Relaxed point defects in SrSnN2 (R-3m)

Each is one defect in a periodic cell, named by the atoms that it adds and removes. Nearby atoms may have rearranged, and its site needn't be the most stable one. Unless it was free, the lattice is the bulk crystal's, which may come from another functional.

Sn in place of one N atom (N31Sn17Sr16, charge +4, atomic moments summing to 0.8 μB), loosely relaxed in r2SCAN+rVV10:
64
Lattice="6.7711 -3.9093 -5.7666 0 7.8186 -5.7666 6.7711 3.9093 5.7666" pbc="T T T"
N 5.033 4.645 -9.775
N 8.515 4.638 -9.773
N 6.79 2.051 -9.73
Sn 6.772 4.092 -8.611
Sr 6.776 1.939 -5.795
Sr 5.08 4.895 -5.771
Sr 8.472 4.895 -5.77
Sr 5.073 -1.019 -5.728
Sr 6.773 7.919 -5.599
N 6.778 0.138 -4.143
N 5.088 2.937 -4.097
N 8.464 2.939 -4.097
N 3.524 5.747 -4.138
N 10.033 5.749 -4.14
N 6.775 5.856 -4.087
N 3.402 -0.018 -4.03
N 10.15 -0.017 -4.028
N 1.69 2.94 -4.029
N 11.86 2.94 -4.03
N 5.064 8.791 -4.014
N 8.485 8.792 -4.015
Sn 4.992 1.119 -2.878
Sn 8.557 1.119 -2.879
Sn 3.442 3.823 -2.877
Sn 10.109 3.824 -2.877
Sn 0.005 3.881 -2.855
Sn 6.775 3.904 -2.88
Sn 2.16 6.565 -2.883
Sn 11.383 6.572 -2.874
Sn 5.191 6.818 -2.86
Sn 8.354 6.82 -2.861
Sn 3.437 9.77 -2.862
Sn 10.112 9.772 -2.867
Sn 6.772 -1.199 -2.633
N 3.375 1.975 -1.693
N 6.773 1.953 -1.733
N 10.172 1.977 -1.692
N 1.753 4.839 -1.682
N 11.795 4.843 -1.684
N 5.095 4.874 -1.726
N 8.454 4.876 -1.727
N 3.449 7.777 -1.673
N 6.773 7.803 -1.694
N 10.094 7.778 -1.671
N 5.014 -0.822 -1.641
N 8.531 -0.822 -1.643
Sr 3.388 0.015 -0.004
Sr 10.16 0.016 -0.005
Sr 1.708 2.889 0.04
Sr 5.091 2.941 0.019
Sr 8.456 2.942 0.016
Sr 6.773 5.842 0.03
Sr 5.109 8.778 0.009
Sr 8.445 8.778 0.005
Sr 3.437 5.832 0.053
Sr 10.111 5.832 0.058
N 6.774 3.904 1.744
Sn 6.774 1.966 2.9
Sn 5.094 4.886 2.889
Sn 8.453 4.885 2.888
N 5.068 2.914 4.068
N 8.48 2.914 4.066
N 6.775 5.882 4.082
Sr 6.774 3.889 5.596

Sn in place of one Sr atom (N64Sn33Sr31, charge +2), relaxed in r2SCAN+rVV10:
128
Lattice="-13.5422 0 0 -6.7711 -11.7279 0 -6.7711 -3.9093 11.5333" pbc="T T T"
Sn -20.313 -11.728 0.004
Sr -18.63 -8.817 -0.001
Sr -8.449 -8.818 0
Sr -16.926 -5.865 -0.001
Sr -10.155 -5.865 -0.001
Sr -6.769 -5.864 0.009
Sr -8.462 -2.933 0.008
Sr -5.077 -2.933 0.008
Sr -10.178 -0.001 -0.001
Sr -3.36 -0.001 -0.001
N -8.29 -10.852 1.531
N -18.78 -10.847 1.54
N -13.539 -1.76 1.534
N -15.24 -10.745 1.706
N -11.841 -10.744 1.706
N -16.924 -7.83 1.705
N -13.541 -7.82 1.723
N -10.159 -7.83 1.706
N -6.77 -7.821 1.703
N -15.223 -4.885 1.705
N -11.858 -4.885 1.706
N -8.465 -4.889 1.712
N -5.075 -4.889 1.712
N -10.155 -1.956 1.704
N -6.769 -1.954 1.712
N -3.384 -1.956 1.703
Sn -6.769 -9.798 2.839
Sn -11.867 -0.966 2.841
Sn -1.669 -0.965 2.839
Sn -13.542 -9.775 2.884
Sn -16.861 -9.736 2.911
Sn -10.226 -9.732 2.915
Sn -15.234 -6.842 2.884
Sn -11.848 -6.841 2.885
Sn -8.456 -6.845 2.873
Sn -5.083 -6.845 2.873
Sn -13.54 -3.988 2.913
Sn -10.153 -3.903 2.873
Sn -6.769 -3.91 2.888
Sn -3.384 -3.903 2.872
Sn -8.467 -0.983 2.873
Sn -5.071 -0.982 2.872
N -20.311 -11.728 4.045
N -16.956 -11.706 4.014
N -10.122 -11.703 4.01
N -18.614 -8.833 4.013
N -8.467 -8.834 4.01
N -15.197 -2.917 4.011
N -11.882 -2.918 4.012
N -13.539 -11.723 4.058
N -15.229 -8.795 4.079
N -11.852 -8.793 4.081
N -16.921 -5.866 4.057
N -13.539 -5.868 4.08
N -10.158 -5.866 4.058
N -6.769 -5.876 4.07
N -8.471 -2.926 4.071
N -5.065 -2.925 4.07
Sr -20.311 -13.675 5.764
Sr -21.997 -10.755 5.765
Sr -18.625 -10.755 5.765
Sr -15.241 -10.765 5.766
Sr -11.841 -10.764 5.766
Sr -20.312 -7.819 5.766
Sr -16.937 -7.819 5.767
Sr -13.541 -7.819 5.767
Sr -10.144 -7.819 5.767
Sr -15.24 -4.875 5.767
Sr -11.84 -4.874 5.767
Sr -8.454 -4.884 5.768
Sr -5.083 -4.884 5.767
Sr -16.926 -1.955 5.766
Sr -10.154 -1.956 5.767
Sr -6.768 -1.964 5.768
N -22.015 -12.712 7.461
N -18.608 -12.713 7.462
N -15.198 -12.722 7.521
N -11.884 -12.72 7.52
N -20.312 -9.763 7.462
N -16.923 -9.773 7.474
N -13.541 -9.77 7.453
N -10.16 -9.772 7.474
N -18.615 -6.807 7.518
N -15.231 -6.844 7.454
N -11.852 -6.845 7.453
N -8.468 -6.806 7.52
N -16.956 -3.932 7.518
N -13.54 -3.915 7.474
N -10.124 -3.934 7.52
N -6.769 -3.911 7.486
Sn -20.311 -11.729 8.644
Sn -13.541 -11.65 8.62
Sn -15.235 -8.796 8.648
Sn -11.847 -8.797 8.648
Sn -16.865 -5.9 8.624
Sn -13.542 -5.863 8.648
Sn -10.222 -5.904 8.62
Sn -22.009 -14.656 8.659
Sn -18.613 -14.657 8.659
Sn -23.696 -11.735 8.659
Sn -16.926 -11.736 8.66
Sn -21.998 -8.794 8.659
Sn -18.625 -8.795 8.659
Sn -20.311 -5.841 8.692
Sn -18.639 -2.945 8.692
Sn -8.439 -2.947 8.693
N -23.696 -13.682 9.828
N -20.31 -13.684 9.82
N -16.924 -13.683 9.829
N -18.616 -10.75 9.82
N -15.222 -10.753 9.827
N -11.857 -10.753 9.826
N -22.006 -10.75 9.82
N -20.311 -7.819 9.828
N -16.923 -7.81 9.827
N -13.539 -7.819 9.809
N -10.157 -7.809 9.827
N -15.239 -4.893 9.826
N -11.84 -4.894 9.827
N -13.537 -13.88 9.998
N -18.775 -4.795 9.986
N -8.295 -4.792 9.994
Sr -22.004 -12.706 11.523
Sr -18.619 -12.706 11.523
Sr -20.311 -9.775 11.523
Sr -21.992 -6.821 11.532
Sr -18.631 -6.821 11.532
Sr -13.54 -3.91 11.532

One Sr vacancy (N64Sn32Sr31, charge -2), relaxed in r2SCAN+rVV10:
127
Lattice="-13.5422 0 0 -6.7711 -11.7279 0 -6.7711 -3.9093 11.5333" pbc="T T T"
Sr -8.382 -8.939 -0.001
Sr -5.161 -8.939 0
Sr -10.157 -5.864 -0.001
Sr -6.771 -5.888 0.002
Sr -3.386 -5.864 -0.001
Sr -8.484 -2.92 0.002
Sr -5.058 -2.92 0.002
Sr -11.932 -2.789 0
Sr -1.61 -2.789 -0.001
Sr -10.322 0 0
Sr -6.771 0 -0.001
Sr -3.221 0 -0.001
N -15.251 -10.76 1.694
N -11.835 -10.76 1.694
N -16.944 -7.828 1.694
N -13.543 -7.819 1.689
N -10.143 -7.829 1.695
N -6.772 -7.833 1.704
N -15.235 -4.869 1.694
N -11.851 -4.869 1.695
N -8.465 -4.888 1.702
N -5.079 -4.888 1.702
N -6.772 -1.955 1.702
N -10.168 -1.949 1.704
N -3.376 -1.949 1.703
N -18.605 -10.742 1.8
N -8.481 -10.742 1.8
N -13.543 -1.973 1.798
Sn -21.975 -12.687 2.878
Sn -18.652 -12.687 2.878
Sn -15.247 -12.7 2.876
Sn -11.838 -12.7 2.876
Sn -20.314 -9.81 2.878
Sn -16.936 -9.777 2.895
Sn -13.542 -9.777 2.869
Sn -10.149 -9.777 2.895
Sn -18.622 -6.855 2.876
Sn -8.462 -6.855 2.875
Sn -15.238 -6.839 2.869
Sn -11.847 -6.839 2.869
Sn -16.917 -3.901 2.876
Sn -13.542 -3.9 2.895
Sn -10.167 -3.901 2.876
Sn -6.771 -3.909 2.875
N -20.313 -11.727 4.114
N -16.913 -11.733 4.086
N -13.542 -11.718 4.051
N -10.17 -11.733 4.086
N -18.617 -8.78 4.086
N -15.229 -8.792 4.052
N -11.855 -8.792 4.052
N -8.466 -8.78 4.086
N -16.92 -5.868 4.05
N -13.542 -5.87 4.052
N -10.163 -5.868 4.05
N -6.771 -5.862 4.052
N -15.247 -2.941 4.086
N -11.837 -2.941 4.086
N -8.462 -2.932 4.053
N -5.079 -2.932 4.052
Sr -13.542 -13.675 5.756
Sr -18.615 -10.747 5.777
Sr -15.233 -10.746 5.766
Sr -11.851 -10.747 5.766
Sr -8.47 -10.747 5.776
Sr -16.924 -7.819 5.766
Sr -13.542 -7.819 5.766
Sr -10.16 -7.819 5.766
Sr -6.771 -7.819 5.766
Sr -18.615 -4.89 5.756
Sr -15.233 -4.891 5.766
Sr -11.851 -4.891 5.766
Sr -8.47 -4.89 5.756
Sr -13.542 -1.962 5.776
Sr -10.157 -1.955 5.766
Sr -3.386 -1.955 5.766
N -15.248 -12.696 7.446
N -11.838 -12.696 7.447
N -18.618 -6.857 7.446
N -8.467 -6.857 7.446
N -16.914 -3.904 7.446
N -10.172 -3.904 7.446
N -6.772 -3.91 7.419
N -22.006 -12.705 7.48
N -18.623 -12.705 7.48
N -20.314 -9.775 7.48
N -16.921 -9.769 7.482
N -13.543 -9.767 7.481
N -10.165 -9.769 7.482
N -15.229 -6.845 7.48
N -11.856 -6.845 7.48
N -13.543 -3.919 7.482
Sn -13.542 -11.737 8.637
Sn -16.935 -5.86 8.637
Sn -10.149 -5.859 8.637
Sn -20.314 -11.728 8.658
Sn -16.917 -11.736 8.657
Sn -10.167 -11.736 8.657
Sn -18.622 -8.782 8.657
Sn -15.238 -8.798 8.664
Sn -11.847 -8.798 8.663
Sn -8.462 -8.782 8.657
Sn -13.542 -5.861 8.663
Sn -6.771 -5.828 8.655
Sn -5.109 -2.95 8.655
Sn -15.247 -2.937 8.657
Sn -11.838 -2.937 8.657
Sn -8.433 -2.95 8.655
N -13.542 -13.664 9.734
N -18.604 -4.896 9.733
N -8.479 -4.895 9.733
N -23.709 -13.689 9.829
N -20.313 -13.682 9.83
N -16.917 -13.688 9.829
N -15.234 -10.768 9.838
N -11.849 -10.768 9.838
N -22.006 -10.75 9.83
N -18.619 -10.75 9.83
N -20.313 -7.805 9.829
N -16.942 -7.808 9.838
N -13.542 -7.818 9.844
N -10.141 -7.808 9.838
N -15.25 -4.878 9.839
N -11.834 -4.878 9.839
Sr -22.027 -12.717 11.531
Sr -18.6 -12.717 11.531
Sr -20.313 -9.75 11.531
